Relaxed surfaces of YCo2NiZn2 (Cmmm)

Miller indices refer to the conventional cell with roughly a = 5.1 Å, b = 8.6 Å, c = 4.0 Å. A slab's termination, or an adsorbate's site, needn't be the most stable one. Unless it was free, the lattice is the bulk crystal's, which may come from another functional.

A (110) slab (24 Co, 12 Ni, 12 Y and 24 Zn atoms), relaxed in r2SCAN with the first 24 atoms held:
72
Lattice="4.0674 0 0 0 19.851 0 0 0 26.9892" pbc="T T F"
Zn 2.034 2.083 12.069
Y 0 4.557 12.081
Zn 2.034 7.046 12.069
Y 0 9.534 12.057
Zn 2.034 12.009 12.069
Y 0 14.483 12.081
Zn 2.034 16.971 12.069
Y 0 19.46 12.057
Co 0 2.143 13.619
Co 0 7.11 13.612
Co 0 12.068 13.619
Co 0 17.035 13.612
Zn 2.034 0.743 14.272
Ni 2.034 3.235 14.254
Zn 2.034 5.706 14.272
Ni 2.034 8.176 14.29
Zn 2.034 10.668 14.272
Ni 2.034 13.161 14.254
Zn 2.034 15.631 14.272
Ni 2.034 18.101 14.29
Co 0 4.301 14.932
Co 0 9.269 14.925
Co 0 14.227 14.932
Co 0 19.194 14.925
Zn 2.034 4.807 7.72
Zn 2.034 9.757 7.708
Zn 2.034 14.732 7.72
Zn 2.034 19.683 7.708
Y 0 2.33 7.791
Y 0 7.255 7.778
Y 0 12.255 7.791
Y 0 17.181 7.778
Co 0 4.838 9.198
Co 0 9.79 9.204
Co 0 14.763 9.198
Co 0 19.715 9.204
Ni 2.034 0.979 9.853
Zn 2.034 3.432 9.882
Ni 2.034 5.911 9.896
Zn 2.034 8.393 9.87
Ni 2.034 10.904 9.853
Zn 2.034 13.358 9.882
Ni 2.034 15.836 9.896
Zn 2.034 18.319 9.87
Co 0 1.993 10.549
Co 0 7.006 10.499
Co 0 11.919 10.549
Co 0 16.932 10.499
Y 0 1.861 16.511
Zn 2.034 4.365 16.458
Y 0 6.837 16.498
Zn 2.034 9.341 16.471
Y 0 11.787 16.511
Zn 2.034 14.29 16.458
Y 0 16.763 16.498
Zn 2.034 19.266 16.471
Co 0 4.415 18.23
Co 0 9.404 18.185
Co 0 14.34 18.23
Co 0 19.329 18.185
Ni 2.034 5.71 18.448
Ni 2.034 15.636 18.448
Ni 2.034 0.749 18.483
Ni 2.034 10.675 18.483
Zn 2.034 3.184 18.81
Zn 2.034 8.145 18.797
Zn 2.034 13.11 18.81
Zn 2.034 18.07 18.797
Co 0 1.824 19.204
Co 0 6.704 19.233
Co 0 11.75 19.204
Co 0 16.63 19.233

A (100) slab (16 Co, 8 Ni, 8 Y and 16 Zn atoms), relaxed in r2SCAN:
48
Lattice="4.0674 0 0 0 8.48 0 0 0 35.9322" pbc="T T F"
Zn 2.034 2.212 7.787
Y 0 0.054 8.982
Co 0 2.99 8.974
Ni 2.034 4.247 9.149
Co 0 5.435 9.111
Zn 2.034 6.431 10.139
Zn 2.034 2.112 10.298
Co 0 1.238 11.488
Y 0 4.24 11.534
Co 0 7.229 11.452
Ni 2.034 8.477 11.523
Zn 2.034 2.088 12.836
Zn 2.034 6.365 12.781
Ni 2.034 4.232 14.039
Co 0 2.971 14.132
Co 0 5.487 14.138
Y 0 8.456 14.083
Zn 2.034 2.128 15.391
Zn 2.034 6.336 15.372
Ni 2.034 8.47 16.63
Co 0 1.253 16.675
Y 0 4.228 16.681
Co 0 7.2 16.676
Zn 2.034 2.11 17.972
Zn 2.034 6.35 17.961
Co 0 2.96 19.258
Ni 2.034 4.23 19.304
Co 0 5.493 19.258
Y 0 8.468 19.253
Zn 2.034 6.368 20.543
Zn 2.034 2.096 20.561
Co 0 1.247 21.795
Co 0 7.211 21.801
Y 0 4.216 21.85
Ni 2.034 8.473 21.894
Zn 2.034 6.328 23.098
Zn 2.034 2.125 23.153
Y 0 0 24.399
Ni 2.034 4.237 24.41
Co 0 5.479 24.445
Co 0 2.989 24.481
Zn 2.034 6.352 25.635
Zn 2.034 2.191 25.794
Ni 2.034 0.008 26.785
Co 0 1.195 26.823
Y 0 4.295 26.951
Co 0 7.23 26.959
Zn 2.034 6.453 28.146

A (010) slab (16 Co, 8 Ni, 8 Y and 16 Zn atoms), relaxed in r2SCAN with the first 18 atoms held:
48
Lattice="4.0674 0 0 0 10.3161 0 0 0 30.9966" pbc="T T F"
Zn 2.034 1.29 12.747
Zn 2.034 3.869 12.747
Zn 2.034 6.448 12.747
Zn 2.034 9.027 12.747
Co 0 0.004 13.603
Co 0 5.162 13.603
Y 0 2.593 14.867
Ni 2.034 5.137 14.867
Y 0 7.751 14.867
Ni 2.034 10.295 14.867
Co 0 0.004 16.13
Co 0 5.162 16.13
Zn 2.034 1.29 16.987
Zn 2.034 3.869 16.987
Zn 2.034 6.448 16.987
Zn 2.034 9.027 16.987
Co 0 2.575 17.843
Co 0 7.733 17.843
Co 0 5.135 7.983
Co 0 10.293 7.983
Zn 2.034 1.294 8.483
Zn 2.034 3.862 8.468
Zn 2.034 6.452 8.483
Zn 2.034 9.02 8.468
Co 0 2.583 9.256
Co 0 7.741 9.256
Ni 2.034 2.605 10.613
Ni 2.034 7.763 10.613
Y 0 5.138 10.68
Y 0 10.296 10.68
Co 0 2.579 11.866
Co 0 7.737 11.866
Ni 2.034 2.542 19.09
Y 0 5.15 19.105
Ni 2.034 7.7 19.09
Y 0 10.308 19.105
Co 0 2.585 20.376
Co 0 7.743 20.376
Zn 2.034 1.279 21.2
Zn 2.034 3.834 21.201
Zn 2.034 6.437 21.2
Zn 2.034 8.992 21.201
Co 0 5.098 22.131
Co 0 10.256 22.131
Ni 2.034 0.01 23.238
Y 0 2.545 23.226
Ni 2.034 5.168 23.238
Y 0 7.703 23.226

A (111) slab (32 Co, 16 Ni, 16 Y and 32 Zn atoms, net moment 0.8 μB), relaxed in r2SCAN with the first 40 atoms held:
96
Lattice="9.405 0 0 3.5181 12.6578 0 0 0 27.2606" pbc="T T F"
Co 4.962 2.821 11.529
Co 10.544 5.993 11.534
Co 6.721 9.15 11.529
Co 12.303 12.322 11.534
Zn 4.855 0.496 12.581
Ni 2.943 2.096 12.593
Y 7.646 2.09 12.589
Zn 1.032 3.661 12.581
Y 3.823 5.232 12.573
Ni 8.525 5.226 12.569
Zn 6.614 6.825 12.581
Ni 4.703 8.425 12.593
Y 9.405 8.419 12.589
Zn 2.791 9.99 12.581
Y 5.582 11.561 12.573
Ni 10.285 11.555 12.569
Co 0.925 1.329 13.628
Co 6.507 4.501 13.633
Co 2.684 7.658 13.628
Co 8.266 10.83 13.633
Zn 4.855 2.598 14.076
Zn 10.437 5.763 14.076
Zn 6.614 8.927 14.076
Zn 12.196 12.092 14.076
Co 3.203 0.696 14.518
Co 8.785 3.868 14.523
Co 4.962 7.025 14.518
Co 10.544 10.196 14.523
Zn 8.678 1.536 15.57
Y 2.064 3.107 15.562
Ni 6.766 3.101 15.558
Zn 4.855 4.7 15.57
Ni 2.943 6.3 15.582
Y 7.646 6.294 15.578
Zn 10.437 7.865 15.57
Y 3.823 9.436 15.562
Ni 8.525 9.43 15.558
Zn 6.614 11.029 15.57
Ni 4.703 12.629 15.582
Y 9.405 12.623 15.578
Co 8.272 2.55 7.771
Co 4.332 5.697 7.791
Zn 6.764 0.514 8.079
Zn 2.784 3.632 8.181
Zn 8.533 6.664 8.229
Zn 4.657 9.789 8.233
Co 6.781 4.841 8.416
Co 3.053 7.825 8.403
Co 1.085 1.854 8.558
Co 8.74 11.492 8.89
Zn 8.389 8.984 9.544
Zn 4.567 12.12 9.517
Y 3.785 0.975 9.599
Ni 8.526 1.08 9.627
Zn 6.544 2.625 9.617
Ni 4.71 4.308 9.602
Ni 10.351 7.51 9.637
Y 11.224 10.392 9.575
Ni 6.524 10.618 9.592
Y 9.39 4.179 9.729
Zn 2.699 5.759 9.656
Y 5.651 7.301 9.663
Co 6.467 0.209 10.552
Co 2.719 3.429 10.672
Co 8.314 6.687 10.686
Co 4.497 9.886 10.689
Zn 1.046 1.542 11.095
Zn 6.616 4.74 11.11
Zn 2.834 7.899 11.106
Zn 8.35 11.021 11.186
Co 6.496 8.677 16.607
Co 12.119 11.874 16.608
Co 4.787 2.435 16.705
Co 10.362 5.603 16.708
Zn 3.121 0.5 16.94
Zn 8.662 3.65 16.983
Zn 10.47 9.935 17.05
Zn 4.824 6.775 17.099
Co 8.827 7.931 17.441
Co 3.181 4.812 17.481
Co 7.001 1.737 17.584
Co 5.168 11.262 17.749
Ni 3.061 10.382 18.316
Ni 4.947 0.782 18.433
Y 0.333 1.015 18.434
Ni 1.164 3.994 18.421
Ni 6.819 7.215 18.365
Y 2.082 7.414 18.431
Y 5.891 4.269 18.492
Zn 4.968 8.934 18.544
Y 7.828 10.356 18.471
Zn 10.475 12.101 18.5
Zn 3.118 2.549 18.594
Zn 8.724 5.765 18.643
Co 6.409 12.547 19.243
Co 8.476 3.391 19.376
